Relaxed structures: Fm-3m CaTe(100) on I-42d SiO2(001)

5 cells of CaTe(100) on 4 of SiO2(001), with [031] along [100]; the film is strained by −2.8% and −2.8% in the plane and +1.1% along its normal. The learned potential PET-MAD placed the film on the substrate, for up to three pairs of terminations. DFT then relaxed up to 6 Å on each side of the interface, with the rest of the substrate held and the rest of the film rigid, and the same atoms of each slab alone.

The interface (30 Ca, 80 O, 40 Si and 30 Te atoms), relaxed in r2SCAN+rVV10:
180
Lattice="9.7713 0 0 0 9.7713 0 0 0 50.4" pbc="T T F"
O 2.179 3.161 7.215
O 7.065 3.161 7.215
O 2.179 8.046 7.215
O 7.065 8.046 7.215
Si 2.685 4.274 8.101
Si 7.571 4.274 8.101
Si 2.685 9.159 8.101
Si 7.571 9.159 8.101
O 4.204 4.529 8.517
O 9.089 4.529 8.517
O 4.204 9.415 8.517
O 9.089 9.415 8.517
O 1.787 0.417 8.961
O 6.672 0.417 8.961
O 1.787 5.303 8.961
O 6.672 5.303 8.961
Si 0.332 0.199 9.64
Si 5.218 0.199 9.64
Si 0.332 5.085 9.64
Si 5.218 5.085 9.64
O 4.628 1.563 10.256
O 9.514 1.563 10.256
O 4.628 6.449 10.256
O 9.514 6.449 10.256
O 0.553 3.999 10.816
O 5.438 3.999 10.816
O 0.553 8.884 10.816
O 5.438 8.884 10.816
Si 0.057 2.606 11.449
Si 4.943 2.606 11.449
Si 0.057 7.492 11.449
Si 4.943 7.492 11.449
O 3.629 2.931 12.316
O 8.515 2.931 12.316
O 3.629 7.817 12.316
O 8.515 7.817 12.316
O 1.199 1.95 12.38
O 6.085 1.95 12.38
O 1.199 6.835 12.38
O 6.085 6.835 12.38
Si 2.443 2.443 13.282
Si 7.329 2.443 13.282
Si 2.443 7.329 13.282
Si 7.329 7.329 13.282
O 2.97 1.221 14.194
O 7.856 1.221 14.194
O 1.916 3.664 14.194
O 6.801 3.664 14.194
O 2.97 6.107 14.194
O 7.856 6.107 14.194
O 1.916 8.55 14.194
O 6.801 8.55 14.194
Si 2.443 0 15.107
Si 7.329 0 15.107
Si 2.443 4.886 15.107
Si 7.329 4.886 15.107
O 1.221 0.527 16.019
O 6.107 0.527 16.019
O 3.664 4.359 16.019
O 8.55 4.359 16.019
O 1.221 5.413 16.019
O 6.107 5.413 16.019
O 3.664 9.244 16.019
O 8.55 9.244 16.019
Si 0 0 16.931
Si 4.886 0 16.931
Si 0 4.886 16.931
Si 4.886 4.886 16.931
O 4.359 1.221 17.843
O 9.244 1.221 17.843
O 0.527 3.664 17.843
O 5.413 3.664 17.843
O 4.359 6.107 17.843
O 9.244 6.107 17.843
O 0.527 8.55 17.843
O 5.413 8.55 17.843
Si 0 2.443 18.756
Si 4.886 2.443 18.756
Si 0 7.329 18.756
Si 4.886 7.329 18.756
O 3.597 2.955 19.566
O 8.499 3.024 19.555
O 6.055 1.99 19.74
O 6.12 6.776 19.651
O 1.21 6.928 19.733
O 1.144 1.998 19.767
O 3.688 7.694 19.761
O 8.552 7.718 19.759
Si 2.56 2.161 20.496
Si 7.403 2.376 20.532
Si 2.509 7.065 20.663
Si 7.3 7.219 20.66
O 3.053 0.658 20.842
O 7.954 0.986 21.123
O 2.719 5.572 21.244
O 6.787 8.437 21.592
O 7.124 3.422 21.707
O 7.66 5.989 21.663
O 2.486 3.002 21.87
O 2.423 8.061 21.954
Si 7.239 0.066 22.25
Si 2.492 9.679 22.169
O 0.966 0.348 22.413
Si 2.296 4.516 22.388
Si 7.208 4.75 22.602
O 5.927 0.843 22.784
O 0.757 4.629 22.879
O 5.731 4.947 23.218
O 3.428 0.334 23.406
O 8.335 9.62 23.41
O 9.47 2.231 23.638
Si 9.751 0.623 23.681
O 3.213 4.807 23.677
Si 4.815 1.019 23.949
O 8.206 4.525 23.879
Si 9.668 3.789 24.011
Si 4.649 4.309 24.244
O 4.606 2.659 24.257
O 0.62 0.029 25.01
O 5.154 0.391 25.345
Ca 1.421 7.717 25.424
Te 1.016 3.987 26.216
Te 4.837 5.345 26.479
Ca 4.253 2.116 26.805
Ca 5.915 8.76 26.877
Ca 0.206 0.72 27.15
Te 8.728 7.574 27.144
Ca 7.867 4.703 27.214
Te 7.202 1.805 27.338
Te 2.934 9.189 27.513
Te 3.953 2.63 30.182
Ca 8.914 7.537 30.331
Te 5.953 8.443 30.325
Te 0.102 0.72 30.416
Ca 6.91 1.637 30.398
Te 7.878 4.611 30.372
Te 2.024 6.479 30.443
Ca 1.057 3.629 30.535
Ca 4.908 5.547 30.492
Ca 3.013 9.412 30.5
Ca 0.076 0.663 33.608
Te 6.915 1.64 33.608
Ca 3.984 2.617 33.608
Te 1.053 3.594 33.608
Ca 7.893 4.571 33.608
Te 4.961 5.548 33.608
Ca 2.03 6.525 33.608
Te 8.87 7.503 33.608
Ca 5.938 8.48 33.608
Te 3.007 9.457 33.608
Te 0.076 0.663 36.823
Ca 6.915 1.64 36.823
Te 3.984 2.617 36.823
Ca 1.053 3.594 36.823
Te 7.893 4.571 36.823
Ca 4.961 5.548 36.823
Te 2.03 6.525 36.823
Ca 8.87 7.503 36.823
Te 5.938 8.48 36.823
Ca 3.007 9.457 36.823
Te 6.921 1.641 39.999
Te 1.058 3.595 39.999
Te 4.967 5.549 39.999
Te 8.875 7.503 39.999
Te 3.012 9.457 39.999
Ca 0.082 0.663 40.058
Ca 3.99 2.617 40.058
Ca 7.899 4.571 40.058
Ca 2.036 6.526 40.058
Ca 5.944 8.48 40.058
Ca 6.924 1.64 43.113
Ca 1.061 3.595 43.113
Ca 4.969 5.549 43.113
Ca 8.878 7.503 43.113
Ca 3.015 9.457 43.113
Te 0.084 0.663 43.301
Te 3.993 2.618 43.301
Te 7.901 4.572 43.301
Te 2.039 6.526 43.301
Te 5.947 8.48 43.301

The strained slab of Fm-3m CaTe(100) alone (30 Ca and 30 Te atoms), relaxed in r2SCAN+rVV10:
60
Lattice="9.7713 0 0 0 9.7713 0 0 0 30.24" pbc="T T F"
Te 6.921 1.59 7.039
Te 1.059 3.541 7.04
Te 4.97 5.498 7.038
Te 8.875 7.451 7.039
Te 3.011 9.407 7.041
Ca 0.081 0.611 7.224
Ca 3.991 2.566 7.222
Ca 7.901 4.52 7.224
Ca 2.036 6.473 7.224
Ca 5.944 8.429 7.223
Te 0.083 0.604 10.334
Ca 6.923 1.58 10.271
Te 3.99 2.557 10.335
Ca 1.061 3.534 10.27
Te 7.901 4.511 10.335
Ca 4.97 5.488 10.27
Te 2.039 6.465 10.335
Ca 8.878 7.442 10.272
Te 5.945 8.421 10.335
Ca 3.015 9.397 10.27
Ca 0.079 0.606 13.51
Te 6.919 1.583 13.51
Ca 3.987 2.56 13.51
Te 1.056 3.537 13.51
Ca 7.896 4.515 13.51
Te 4.965 5.492 13.51
Ca 2.033 6.469 13.51
Te 8.873 7.446 13.51
Ca 5.942 8.423 13.51
Te 3.01 9.4 13.51
Te 0.079 0.606 16.725
Ca 6.919 1.583 16.725
Te 3.987 2.56 16.725
Ca 1.056 3.537 16.725
Te 7.896 4.515 16.725
Ca 4.965 5.492 16.725
Te 2.033 6.469 16.725
Ca 8.873 7.446 16.725
Te 5.942 8.423 16.725
Ca 3.01 9.4 16.725
Te 6.924 1.584 19.901
Te 1.061 3.538 19.901
Te 4.97 5.492 19.901
Te 8.879 7.447 19.901
Te 3.016 9.401 19.901
Ca 0.085 0.606 19.959
Ca 3.994 2.561 19.959
Ca 7.902 4.515 19.959
Ca 2.039 6.469 19.959
Ca 5.948 8.423 19.959
Ca 6.927 1.584 23.014
Ca 1.064 3.538 23.014
Ca 4.973 5.492 23.014
Ca 8.881 7.446 23.014
Ca 3.018 9.401 23.014
Te 0.088 0.607 23.202
Te 3.996 2.561 23.202
Te 7.905 4.515 23.202
Te 2.042 6.469 23.202
Te 5.95 8.424 23.202
